Relaxed structures from a DFT study of an adlayer of acac on Cu(111)

They can include metastable forms and reference structures, such as a clean host or a free molecule. Learned potentials proposed many of the starting structures, and made any amorphous part.

A slab (C5Cu100H7O2), relaxed in rev-vdW-DF2 with the first 50 atoms held:
114
Lattice="12.7551 0 0 -6.3776 11.0463 0 0 0 27.5" pbc="T T F"
Cu 1.275 0.736 6
Cu 3.826 0.736 6
Cu 6.378 0.736 6
Cu 8.929 0.736 6
Cu 11.48 0.736 6
Cu 0 2.946 6
Cu 2.551 2.946 6
Cu 5.102 2.946 6
Cu 7.653 2.946 6
Cu 10.204 2.946 6
Cu -1.276 5.155 6
Cu 1.275 5.155 6
Cu 3.826 5.155 6
Cu 6.378 5.155 6
Cu 8.929 5.155 6
Cu -2.551 7.364 6
Cu 0 7.364 6
Cu 2.551 7.364 6
Cu 5.102 7.364 6
Cu 7.653 7.364 6
Cu -3.827 9.573 6
Cu -1.276 9.573 6
Cu 1.275 9.573 6
Cu 3.826 9.573 6
Cu 6.378 9.573 6
Cu 0 0 8.083
Cu 2.551 0 8.083
Cu 5.102 0 8.083
Cu 7.653 0 8.083
Cu 10.204 0 8.083
Cu -1.276 2.209 8.083
Cu 1.276 2.209 8.083
Cu 3.826 2.209 8.083
Cu 6.378 2.209 8.083
Cu 8.929 2.209 8.083
Cu -2.551 4.418 8.083
Cu 0 4.418 8.083
Cu 2.551 4.418 8.083
Cu 5.102 4.418 8.083
Cu 7.653 4.418 8.083
Cu -3.827 6.628 8.083
Cu -1.276 6.628 8.083
Cu 1.275 6.628 8.083
Cu 3.826 6.628 8.083
Cu 6.378 6.628 8.083
Cu -5.102 8.837 8.083
Cu -2.551 8.837 8.083
Cu 0 8.837 8.083
Cu 2.551 8.837 8.083
Cu 5.102 8.837 8.083
Cu 0.004 1.471 10.137
Cu 2.546 1.473 10.146
Cu 5.094 1.473 10.148
Cu 7.646 1.477 10.143
Cu 10.207 1.474 10.145
Cu -1.275 3.679 10.145
Cu 3.822 3.677 10.141
Cu -2.558 5.896 10.143
Cu 5.101 5.892 10.141
Cu -3.831 8.107 10.148
Cu 6.38 8.107 10.141
Cu -5.105 10.314 10.146
Cu -2.558 10.314 10.144
Cu 1.274 3.694 10.167
Cu 6.374 3.683 10.153
Cu 8.926 3.684 10.151
Cu 0.006 5.894 10.165
Cu 2.543 5.897 10.175
Cu 7.65 5.894 10.153
Cu -1.272 8.1 10.159
Cu 1.279 8.098 10.175
Cu 3.818 8.105 10.175
Cu 0.002 10.307 10.159
Cu 2.552 10.304 10.165
Cu 5.091 10.305 10.167
Cu 1.273 0.738 12.214
Cu 3.816 0.739 12.216
Cu 6.362 0.761 12.215
Cu 8.922 0.787 12.184
Cu 11.491 0.762 12.208
Cu -0.017 2.924 12.208
Cu 2.558 2.926 12.216
Cu 5.101 2.939 12.218
Cu 7.645 2.956 12.219
Cu 10.196 2.951 12.218
Cu -1.323 5.135 12.184
Cu 3.866 5.12 12.19
Cu 6.386 5.15 12.221
Cu 8.915 5.156 12.219
Cu 2.617 7.326 12.217
Cu 5.152 7.347 12.19
Cu -2.58 7.366 12.215
Cu -0.079 7.394 12.213
Cu 7.659 7.368 12.218
Cu -3.834 9.581 12.216
Cu -1.313 9.595 12.22
Cu 1.211 9.627 12.213
Cu 6.398 9.577 12.216
Cu 1.252 5.064 12.251
Cu 3.894 9.639 12.251
O 1.236 6.54 13.758
O 2.611 8.915 13.758
C 1.301 6.645 15.05
C 2.555 8.804 15.05
H -0.334 5.366 15.532
H 2.863 10.856 15.535
H 1.248 4.579 15.557
H 4.328 9.868 15.556
C 1.9 7.74 15.69
C 0.719 5.508 15.829
C 3.259 9.87 15.829
H 1.907 7.737 16.779
H 0.78 5.661 16.912
H 3.158 9.74 16.913

A slab (C5Cu100H7O2), relaxed in rev-vdW-DF2 with the first 50 atoms held:
114
Lattice="12.7551 0 0 -6.3776 11.0463 0 0 0 27.5" pbc="T T F"
Cu 1.275 0.736 6
Cu 3.826 0.736 6
Cu 6.378 0.736 6
Cu 8.929 0.736 6
Cu 11.48 0.736 6
Cu 0 2.946 6
Cu 2.551 2.946 6
Cu 5.102 2.946 6
Cu 7.653 2.946 6
Cu 10.204 2.946 6
Cu -1.276 5.155 6
Cu 1.275 5.155 6
Cu 3.826 5.155 6
Cu 6.378 5.155 6
Cu 8.929 5.155 6
Cu -2.551 7.364 6
Cu 0 7.364 6
Cu 2.551 7.364 6
Cu 5.102 7.364 6
Cu 7.653 7.364 6
Cu -3.827 9.573 6
Cu -1.276 9.573 6
Cu 1.275 9.573 6
Cu 3.826 9.573 6
Cu 6.378 9.573 6
Cu 0 0 8.083
Cu 2.551 0 8.083
Cu 5.102 0 8.083
Cu 7.653 0 8.083
Cu 10.204 0 8.083
Cu -1.276 2.209 8.083
Cu 1.276 2.209 8.083
Cu 3.826 2.209 8.083
Cu 6.378 2.209 8.083
Cu 8.929 2.209 8.083
Cu -2.551 4.418 8.083
Cu 0 4.418 8.083
Cu 2.551 4.418 8.083
Cu 5.102 4.418 8.083
Cu 7.653 4.418 8.083
Cu -3.827 6.628 8.083
Cu -1.276 6.628 8.083
Cu 1.275 6.628 8.083
Cu 3.826 6.628 8.083
Cu 6.378 6.628 8.083
Cu -5.102 8.837 8.083
Cu -2.551 8.837 8.083
Cu 0 8.837 8.083
Cu 2.551 8.837 8.083
Cu 5.102 8.837 8.083
Cu 0.001 1.473 10.144
Cu 2.553 1.472 10.145
Cu 5.104 1.472 10.143
Cu 7.649 1.473 10.143
Cu 10.2 1.475 10.149
Cu 1.272 3.679 10.147
Cu 3.828 3.676 10.14
Cu 8.928 3.679 10.149
Cu -2.553 5.894 10.146
Cu -0.005 5.891 10.149
Cu 2.547 5.891 10.137
Cu -3.823 8.105 10.134
Cu -1.278 8.104 10.148
Cu 1.269 8.107 10.142
Cu -5.096 10.313 10.132
Cu -2.548 10.313 10.146
Cu -0.002 10.315 10.145
Cu -1.278 3.683 10.152
Cu 6.373 3.704 10.18
Cu 5.104 5.903 10.2
Cu 7.641 5.884 10.165
Cu 3.836 8.1 10.199
Cu 6.359 8.091 10.165
Cu 2.565 10.298 10.179
Cu 5.088 10.306 10.163
Cu 1.277 0.747 12.21
Cu 3.823 0.734 12.213
Cu 6.37 0.737 12.213
Cu 8.914 0.756 12.213
Cu 11.485 0.765 12.201
Cu -0.007 2.946 12.215
Cu 2.535 2.928 12.213
Cu 5.083 2.924 12.204
Cu 7.659 2.93 12.214
Cu 10.203 2.949 12.219
Cu 1.242 5.139 12.217
Cu 3.756 5.111 12.173
Cu -1.282 5.154 12.217
Cu 8.95 5.15 12.204
Cu 2.475 7.329 12.175
Cu -2.547 7.366 12.214
Cu -0.026 7.365 12.217
Cu 7.705 7.393 12.163
Cu -3.814 9.586 12.212
Cu -1.283 9.578 12.215
Cu 1.245 9.575 12.205
Cu 6.425 9.611 12.16
Cu 6.409 5.101 12.295
Cu 5.081 7.361 12.283
Cu 3.798 9.636 12.295
O 5.792 6.172 13.947
O 4.384 8.567 13.961
C 6.23 6.58 15.091
C 4.984 8.754 15.088
H 5.194 10.869 15.131
H 8.144 5.656 15.166
C 5.843 7.803 15.667
H 6.834 4.665 15.822
C 7.224 5.693 15.778
C 4.748 10.075 15.757
H 3.668 10.279 15.804
H 6.279 8.054 16.633
H 7.478 6.041 16.786
H 5.183 10.125 16.762

A slab (C5Cu100H7O2), relaxed in rev-vdW-DF2 with the first 50 atoms held:
114
Lattice="12.7551 0 0 -6.3776 11.0463 0 0 0 27.5" pbc="T T F"
Cu 1.275 0.736 6
Cu 3.826 0.736 6
Cu 6.378 0.736 6
Cu 8.929 0.736 6
Cu 11.48 0.736 6
Cu 0 2.946 6
Cu 2.551 2.946 6
Cu 5.102 2.946 6
Cu 7.653 2.946 6
Cu 10.204 2.946 6
Cu -1.276 5.155 6
Cu 1.275 5.155 6
Cu 3.826 5.155 6
Cu 6.378 5.155 6
Cu 8.929 5.155 6
Cu -2.551 7.364 6
Cu 0 7.364 6
Cu 2.551 7.364 6
Cu 5.102 7.364 6
Cu 7.653 7.364 6
Cu -3.827 9.573 6
Cu -1.276 9.573 6
Cu 1.275 9.573 6
Cu 3.826 9.573 6
Cu 6.378 9.573 6
Cu 0 0 8.083
Cu 2.551 0 8.083
Cu 5.102 0 8.083
Cu 7.653 0 8.083
Cu 10.204 0 8.083
Cu -1.276 2.209 8.083
Cu 1.276 2.209 8.083
Cu 3.826 2.209 8.083
Cu 6.378 2.209 8.083
Cu 8.929 2.209 8.083
Cu -2.551 4.418 8.083
Cu 0 4.418 8.083
Cu 2.551 4.418 8.083
Cu 5.102 4.418 8.083
Cu 7.653 4.418 8.083
Cu -3.827 6.628 8.083
Cu -1.276 6.628 8.083
Cu 1.275 6.628 8.083
Cu 3.826 6.628 8.083
Cu 6.378 6.628 8.083
Cu -5.102 8.837 8.083
Cu -2.551 8.837 8.083
Cu 0 8.837 8.083
Cu 2.551 8.837 8.083
Cu 5.102 8.837 8.083
Cu 5.105 1.476 10.137
Cu 7.653 1.476 10.147
Cu 3.83 3.686 10.136
Cu 6.377 3.684 10.147
Cu 8.921 3.685 10.139
Cu -2.555 5.891 10.144
Cu 2.552 5.892 10.146
Cu 5.102 5.891 10.143
Cu 7.65 5.888 10.138
Cu 3.823 8.099 10.145
Cu -0.003 10.312 10.15
Cu 2.547 10.309 10.147
Cu 0.002 1.471 10.183
Cu 2.542 1.471 10.163
Cu 10.211 1.471 10.158
Cu -1.269 3.675 10.163
Cu 1.264 3.681 10.168
Cu -0.002 5.895 10.151
Cu -3.831 8.111 10.163
Cu -1.274 8.099 10.151
Cu 1.274 8.101 10.154
Cu 6.377 8.108 10.154
Cu -5.104 10.314 10.179
Cu -2.561 10.305 10.167
Cu 5.107 10.316 10.168
Cu 6.381 0.74 12.213
Cu 8.903 0.737 12.216
Cu 11.409 0.707 12.227
Cu 1.339 0.779 12.221
Cu 3.872 0.756 12.196
Cu 7.641 2.949 12.217
Cu 2.586 2.982 12.194
Cu 5.11 2.956 12.21
Cu 10.159 2.968 12.186
Cu -1.288 5.176 12.212
Cu 1.281 5.179 12.214
Cu 3.828 5.163 12.21
Cu 6.371 5.15 12.213
Cu 8.919 5.156 12.214
Cu -2.543 7.349 12.214
Cu 5.085 7.345 12.21
Cu 7.644 7.324 12.189
Cu -0.001 7.368 12.22
Cu 2.544 7.363 12.214
Cu 6.321 9.522 12.22
Cu -1.26 9.571 12.22
Cu 1.267 9.572 12.215
Cu 3.792 9.555 12.216
Cu -0.005 3.024 12.259
Cu -3.774 9.527 12.254
O -0.137 1.585 13.801
O -5.09 10.281 13.78
C -0.032 1.49 15.089
C -5.195 10.356 15.072
H 7.757 8.283 15.517
H -1.596 2.847 15.601
H 0.022 3.556 15.598
H -3.487 9.195 15.599
C 0.546 0.378 15.721
C -4.561 9.241 15.844
C -0.547 2.654 15.878
H 0.548 0.369 16.81
H -4.687 9.351 16.927
H -0.472 2.498 16.961

A slab (C5Cu100H7O2), relaxed in rev-vdW-DF2 with the first 50 atoms held:
114
Lattice="12.7551 0 0 -6.3776 11.0463 0 0 0 27.5" pbc="T T F"
Cu 1.275 0.736 6
Cu 3.826 0.736 6
Cu 6.378 0.736 6
Cu 8.929 0.736 6
Cu 11.48 0.736 6
Cu 0 2.946 6
Cu 2.551 2.946 6
Cu 5.102 2.946 6
Cu 7.653 2.946 6
Cu 10.204 2.946 6
Cu -1.276 5.155 6
Cu 1.275 5.155 6
Cu 3.826 5.155 6
Cu 6.378 5.155 6
Cu 8.929 5.155 6
Cu -2.551 7.364 6
Cu 0 7.364 6
Cu 2.551 7.364 6
Cu 5.102 7.364 6
Cu 7.653 7.364 6
Cu -3.827 9.573 6
Cu -1.276 9.573 6
Cu 1.275 9.573 6
Cu 3.826 9.573 6
Cu 6.378 9.573 6
Cu 0 0 8.083
Cu 2.551 0 8.083
Cu 5.102 0 8.083
Cu 7.653 0 8.083
Cu 10.204 0 8.083
Cu -1.276 2.209 8.083
Cu 1.276 2.209 8.083
Cu 3.826 2.209 8.083
Cu 6.378 2.209 8.083
Cu 8.929 2.209 8.083
Cu -2.551 4.418 8.083
Cu 0 4.418 8.083
Cu 2.551 4.418 8.083
Cu 5.102 4.418 8.083
Cu 7.653 4.418 8.083
Cu -3.827 6.628 8.083
Cu -1.276 6.628 8.083
Cu 1.275 6.628 8.083
Cu 3.826 6.628 8.083
Cu 6.378 6.628 8.083
Cu -5.102 8.837 8.083
Cu -2.551 8.837 8.083
Cu 0 8.837 8.083
Cu 2.551 8.837 8.083
Cu 5.102 8.837 8.083
Cu 2.55 1.471 10.146
Cu 5.103 1.472 10.145
Cu 7.655 1.471 10.142
Cu 10.199 1.472 10.143
Cu 3.822 3.679 10.147
Cu 6.379 3.675 10.136
Cu -0.004 5.893 10.148
Cu 2.545 5.891 10.149
Cu 5.096 5.89 10.131
Cu -1.272 8.104 10.137
Cu 1.274 8.104 10.148
Cu 3.819 8.108 10.138
Cu -2.547 10.313 10.136
Cu 0.003 10.313 10.145
Cu 2.548 10.315 10.144
Cu -0.004 1.474 10.15
Cu -1.278 3.68 10.15
Cu 1.272 3.682 10.152
Cu 8.923 3.703 10.178
Cu -2.566 5.885 10.173
Cu 7.656 5.905 10.194
Cu -3.842 8.094 10.172
Cu 6.389 8.099 10.193
Cu -5.116 10.303 10.172
Cu 5.116 10.297 10.178
Cu 6.374 0.734 12.213
Cu 8.918 0.736 12.214
Cu 1.276 0.761 12.203
Cu 3.829 0.75 12.209
Cu 11.462 0.754 12.214
Cu -0.003 2.947 12.218
Cu 2.544 2.947 12.214
Cu 5.087 2.931 12.213
Cu 7.629 2.919 12.202
Cu 10.206 2.929 12.214
Cu -1.26 5.148 12.206
Cu 3.797 5.141 12.218
Cu 6.309 5.114 12.159
Cu 1.269 5.153 12.216
Cu 5.03 7.33 12.162
Cu -2.494 7.395 12.176
Cu 0.008 7.365 12.213
Cu 2.528 7.365 12.218
Cu -3.776 9.615 12.174
Cu -1.259 9.588 12.21
Cu 1.268 9.578 12.215
Cu 3.79 9.573 12.204
Cu 8.938 5.092 12.296
Cu 7.649 7.362 12.279
Cu 6.328 9.624 12.296
O 6.965 8.561 13.948
O 8.375 6.169 13.964
H 7.542 3.86 15.114
C 7.764 5.974 15.083
C 6.515 8.145 15.085
H 4.589 9.044 15.143
C 7.991 4.648 15.746
C 6.9 6.922 15.66
H 9.069 4.437 15.796
C 5.504 9.021 15.762
H 5.88 10.055 15.806
H 6.454 6.665 16.62
H 7.55 4.594 16.749
H 5.248 8.672 16.769

A slab (C10Cu100H14O4), relaxed in rev-vdW-DF2 with the first 50 atoms held:
128
Lattice="12.7551 0 0 -6.3776 11.0463 0 0 0 27.5" pbc="T T F"
Cu 1.275 0.736 6
Cu 3.826 0.736 6
Cu 6.378 0.736 6
Cu 8.929 0.736 6
Cu 11.48 0.736 6
Cu 0 2.946 6
Cu 2.551 2.946 6
Cu 5.102 2.946 6
Cu 7.653 2.946 6
Cu 10.204 2.946 6
Cu -1.276 5.155 6
Cu 1.275 5.155 6
Cu 3.826 5.155 6
Cu 6.378 5.155 6
Cu 8.929 5.155 6
Cu -2.551 7.364 6
Cu 0 7.364 6
Cu 2.551 7.364 6
Cu 5.102 7.364 6
Cu 7.653 7.364 6
Cu -3.827 9.573 6
Cu -1.276 9.573 6
Cu 1.275 9.573 6
Cu 3.826 9.573 6
Cu 6.378 9.573 6
Cu 0 0 8.083
Cu 2.551 0 8.083
Cu 5.102 0 8.083
Cu 7.653 0 8.083
Cu 10.204 0 8.083
Cu -1.276 2.209 8.083
Cu 1.276 2.209 8.083
Cu 3.826 2.209 8.083
Cu 6.378 2.209 8.083
Cu 8.929 2.209 8.083
Cu -2.551 4.418 8.083
Cu 0 4.418 8.083
Cu 2.551 4.418 8.083
Cu 5.102 4.418 8.083
Cu 7.653 4.418 8.083
Cu -3.827 6.628 8.083
Cu -1.276 6.628 8.083
Cu 1.275 6.628 8.083
Cu 3.826 6.628 8.083
Cu 6.378 6.628 8.083
Cu -5.102 8.837 8.083
Cu -2.551 8.837 8.083
Cu 0 8.837 8.083
Cu 2.551 8.837 8.083
Cu 5.102 8.837 8.083
Cu -0.001 1.471 10.139
Cu 2.557 1.477 10.145
Cu 7.654 1.471 10.143
Cu -1.28 3.682 10.148
Cu 8.928 3.68 10.146
Cu -2.552 5.897 10.141
Cu -0.001 5.896 10.149
Cu -3.821 8.108 10.126
Cu -1.283 8.11 10.136
Cu 6.359 8.091 10.149
Cu -5.094 10.314 10.124
Cu -2.547 10.312 10.134
Cu -0.003 10.314 10.137
Cu 5.104 1.489 10.161
Cu 10.2 1.476 10.151
Cu 1.279 3.685 10.155
Cu 3.83 3.684 10.17
Cu 6.368 3.697 10.195
Cu 2.552 5.891 10.163
Cu 5.096 5.897 10.207
Cu 7.641 5.883 10.152
Cu 1.278 8.1 10.154
Cu 3.826 8.097 10.214
Cu 2.567 10.299 10.182
Cu 5.087 10.304 10.159
Cu 7.715 7.401 12.146
Cu 6.431 9.614 12.145
Cu 1.268 0.73 12.209
Cu 3.818 0.702 12.19
Cu 6.386 0.721 12.212
Cu 8.922 0.753 12.221
Cu 11.482 0.758 12.197
Cu -0.033 2.93 12.22
Cu 2.486 2.891 12.202
Cu 7.68 2.931 12.218
Cu 10.201 2.945 12.22
Cu 1.181 5.117 12.205
Cu 3.791 5.143 12.19
Cu -1.302 5.155 12.22
Cu 8.957 5.151 12.196
Cu -2.555 7.37 12.215
Cu -0.065 7.383 12.191
Cu 2.452 7.409 12.219
Cu -3.814 9.582 12.212
Cu -1.287 9.58 12.216
Cu 1.238 9.596 12.208
Cu 5.145 2.88 12.256
Cu 6.45 5.137 12.278
Cu 5.133 7.392 12.262
Cu 3.809 9.633 12.302
O 3.994 3.673 13.806
O 2.584 6.037 13.792
O 5.849 6.185 13.979
O 4.466 8.603 14
H 8.35 5.797 14.986
C 6.404 6.658 15.042
C 5.181 8.845 15.046
H 5.464 10.952 14.964
C 3.966 3.815 15.089
C 2.676 5.954 15.078
H 5.723 2.685 15.52
H 2.448 8.029 15.496
C 6.081 7.912 15.591
H 4.217 1.781 15.68
C 3.313 4.882 15.726
C 7.48 5.819 15.67
H 0.965 7.08 15.654
C 5.037 10.207 15.661
H 7.135 4.779 15.769
H 3.971 10.459 15.772
C 4.683 2.76 15.879
C 2.049 7.069 15.858
H 6.621 8.212 16.489
H 7.803 6.203 16.645
H 5.547 10.292 16.628
H 3.341 4.905 16.815
H 2.216 6.976 16.938
H 4.674 2.958 16.958

A slab (C10Cu100H14O4), relaxed in rev-vdW-DF2 with the first 50 atoms held:
128
Lattice="12.7551 0 0 -6.3776 11.0463 0 0 0 27.5" pbc="T T F"
Cu 1.275 0.736 6
Cu 3.826 0.736 6
Cu 6.378 0.736 6
Cu 8.929 0.736 6
Cu 11.48 0.736 6
Cu 0 2.946 6
Cu 2.551 2.946 6
Cu 5.102 2.946 6
Cu 7.653 2.946 6
Cu 10.204 2.946 6
Cu -1.276 5.155 6
Cu 1.275 5.155 6
Cu 3.826 5.155 6
Cu 6.378 5.155 6
Cu 8.929 5.155 6
Cu -2.551 7.364 6
Cu 0 7.364 6
Cu 2.551 7.364 6
Cu 5.102 7.364 6
Cu 7.653 7.364 6
Cu -3.827 9.573 6
Cu -1.276 9.573 6
Cu 1.275 9.573 6
Cu 3.826 9.573 6
Cu 6.378 9.573 6
Cu 0 0 8.083
Cu 2.551 0 8.083
Cu 5.102 0 8.083
Cu 7.653 0 8.083
Cu 10.204 0 8.083
Cu -1.276 2.209 8.083
Cu 1.276 2.209 8.083
Cu 3.826 2.209 8.083
Cu 6.378 2.209 8.083
Cu 8.929 2.209 8.083
Cu -2.551 4.418 8.083
Cu 0 4.418 8.083
Cu 2.551 4.418 8.083
Cu 5.102 4.418 8.083
Cu 7.653 4.418 8.083
Cu -3.827 6.628 8.083
Cu -1.276 6.628 8.083
Cu 1.275 6.628 8.083
Cu 3.826 6.628 8.083
Cu 6.378 6.628 8.083
Cu -5.102 8.837 8.083
Cu -2.551 8.837 8.083
Cu 0 8.837 8.083
Cu 2.551 8.837 8.083
Cu 5.102 8.837 8.083
Cu 0 1.475 10.141
Cu 7.648 1.467 10.141
Cu -1.28 3.689 10.146
Cu 6.374 3.683 10.147
Cu 8.929 3.688 10.142
Cu -2.552 5.902 10.138
Cu -1.282 8.104 10.14
Cu -5.093 10.309 10.128
Cu -2.552 10.306 10.135
Cu -0.012 10.306 10.139
Cu 2.537 10.313 10.134
Cu 5.1 10.317 10.126
Cu 2.551 1.478 10.152
Cu 5.099 1.475 10.152
Cu 10.2 1.478 10.15
Cu 1.28 3.693 10.16
Cu 3.827 3.685 10.154
Cu 0.008 5.891 10.167
Cu 2.551 5.897 10.193
Cu 5.101 5.897 10.193
Cu 7.642 5.901 10.184
Cu -3.849 8.093 10.175
Cu 1.289 8.094 10.172
Cu 3.832 8.091 10.181
Cu 6.37 8.091 10.182
Cu 6.379 9.656 12.15
Cu 1.266 0.737 12.213
Cu 3.824 0.707 12.218
Cu 6.381 0.723 12.218
Cu 8.922 0.748 12.223
Cu 11.471 0.761 12.222
Cu -0.041 2.93 12.185
Cu 2.531 2.868 12.204
Cu 5.111 2.854 12.202
Cu 7.695 2.913 12.183
Cu 10.203 2.947 12.224
Cu 6.469 5.121 12.21
Cu 8.963 5.148 12.205
Cu -1.308 5.161 12.215
Cu 1.169 5.183 12.248
Cu 3.824 5.162 12.18
Cu -2.544 7.375 12.216
Cu -0.038 7.394 12.219
Cu -3.821 9.599 12.199
Cu -1.286 9.578 12.214
Cu 1.25 9.611 12.202
Cu 3.818 9.662 12.154
Cu 2.484 7.434 12.278
Cu 5.105 7.428 12.256
Cu 7.704 7.4 12.302
O 5.202 4.445 13.744
O 2.456 4.466 13.751
O 3.702 7.344 13.97
O 6.482 7.378 13.999
C 5.083 4.441 15.034
C 2.587 4.454 15.04
H -4.769 9.406 15.027
C 3.824 8.011 15.066
C 6.328 8.077 15.072
H 2.088 9.242 15.062
H 6.978 5.302 15.483
H 0.709 5.353 15.504
H 6.933 3.537 15.569
H 0.715 3.591 15.577
C 5.067 8.348 15.633
C 3.836 4.415 15.677
C 2.551 8.478 15.713
C 7.573 8.633 15.7
C 1.31 4.486 15.824
C 6.363 4.45 15.812
H 1.836 7.644 15.775
H -4.416 7.845 15.777
H 5.049 8.925 16.557
H 2.714 8.908 16.709
H 7.389 9.078 16.686
H 3.838 4.407 16.767
H 1.478 4.527 16.907
H 6.198 4.501 16.895

A slab (C10Cu100H14O4), relaxed in rev-vdW-DF2 with the first 50 atoms held:
128
Lattice="12.7551 0 0 -6.3776 11.0463 0 0 0 27.5" pbc="T T F"
Cu 1.275 0.736 6
Cu 3.826 0.736 6
Cu 6.378 0.736 6
Cu 8.929 0.736 6
Cu 11.48 0.736 6
Cu 0 2.946 6
Cu 2.551 2.946 6
Cu 5.102 2.946 6
Cu 7.653 2.946 6
Cu 10.204 2.946 6
Cu -1.276 5.155 6
Cu 1.275 5.155 6
Cu 3.826 5.155 6
Cu 6.378 5.155 6
Cu 8.929 5.155 6
Cu -2.551 7.364 6
Cu 0 7.364 6
Cu 2.551 7.364 6
Cu 5.102 7.364 6
Cu 7.653 7.364 6
Cu -3.827 9.573 6
Cu -1.276 9.573 6
Cu 1.275 9.573 6
Cu 3.826 9.573 6
Cu 6.378 9.573 6
Cu 0 0 8.083
Cu 2.551 0 8.083
Cu 5.102 0 8.083
Cu 7.653 0 8.083
Cu 10.204 0 8.083
Cu -1.276 2.209 8.083
Cu 1.276 2.209 8.083
Cu 3.826 2.209 8.083
Cu 6.378 2.209 8.083
Cu 8.929 2.209 8.083
Cu -2.551 4.418 8.083
Cu 0 4.418 8.083
Cu 2.551 4.418 8.083
Cu 5.102 4.418 8.083
Cu 7.653 4.418 8.083
Cu -3.827 6.628 8.083
Cu -1.276 6.628 8.083
Cu 1.275 6.628 8.083
Cu 3.826 6.628 8.083
Cu 6.378 6.628 8.083
Cu -5.102 8.837 8.083
Cu -2.551 8.837 8.083
Cu 0 8.837 8.083
Cu 2.551 8.837 8.083
Cu 5.102 8.837 8.083
Cu 0.002 1.473 10.136
Cu 7.657 1.471 10.127
Cu 10.21 1.474 10.147
Cu -1.279 3.683 10.147
Cu 3.834 3.665 10.147
Cu 8.933 3.689 10.138
Cu -2.552 5.897 10.14
Cu 5.117 5.884 10.139
Cu -3.824 8.103 10.138
Cu -1.286 8.104 10.13
Cu 6.388 8.11 10.129
Cu -5.102 10.311 10.139
Cu -0.01 10.307 10.124
Cu 2.559 1.462 10.158
Cu 5.091 1.484 10.189
Cu 1.266 3.707 10.156
Cu 6.365 3.679 10.19
Cu 0.005 5.888 10.17
Cu 2.532 5.911 10.168
Cu 7.641 5.88 10.176
Cu 1.284 8.093 10.17
Cu 3.81 8.1 10.183
Cu -2.555 10.332 10.173
Cu 2.566 10.3 10.171
Cu 5.087 10.298 10.177
Cu 2.503 2.944 12.149
Cu 3.833 5.156 12.101
Cu 5.165 7.356 12.137
Cu 1.256 0.727 12.2
Cu 6.428 0.716 12.157
Cu 8.946 0.743 12.211
Cu 11.489 0.75 12.212
Cu -0.021 2.93 12.208
Cu 7.713 2.918 12.164
Cu 10.216 2.946 12.22
Cu -1.294 5.151 12.21
Cu 8.953 5.152 12.209
Cu -2.562 7.364 12.213
Cu -0.059 7.385 12.177
Cu 7.68 7.378 12.214
Cu -3.833 9.559 12.213
Cu -1.284 9.564 12.203
Cu 1.231 9.592 12.176
Cu 6.406 9.574 12.201
Cu 3.805 0.681 12.3
Cu 5.11 2.93 12.276
Cu 1.238 5.11 12.294
Cu 6.435 5.187 12.3
Cu 2.547 7.375 12.28
Cu 3.871 9.615 12.3
O 4.34 1.761 14
O 5.694 4.185 13.975
O 1.93 6.119 13.974
O 3.289 8.549 13.989
H 2.879 3.772 14.956
C 2.622 5.881 15.036
H 5.761 8.985 15.017
C 4.979 1.568 15.102
C 6.171 3.771 15.1
H 8.078 4.714 15.14
C 3.838 8.073 15.054
H -1.11 10.508 15.098
C 3.519 6.813 15.59
C 5.825 2.535 15.676
C 2.46 4.522 15.651
C 4.893 8.925 15.7
C 4.807 0.225 15.751
H 1.39 4.29 15.764
C 7.169 4.671 15.768
H 6.769 5.696 15.811
H 4.518 9.953 15.82
H -2.641 11.024 15.816
H 4.041 6.515 16.5
H 6.297 2.282 16.624
H 2.971 4.431 16.618
H 5.268 0.172 16.745
H 5.224 8.53 16.668
H 7.443 4.33 16.774
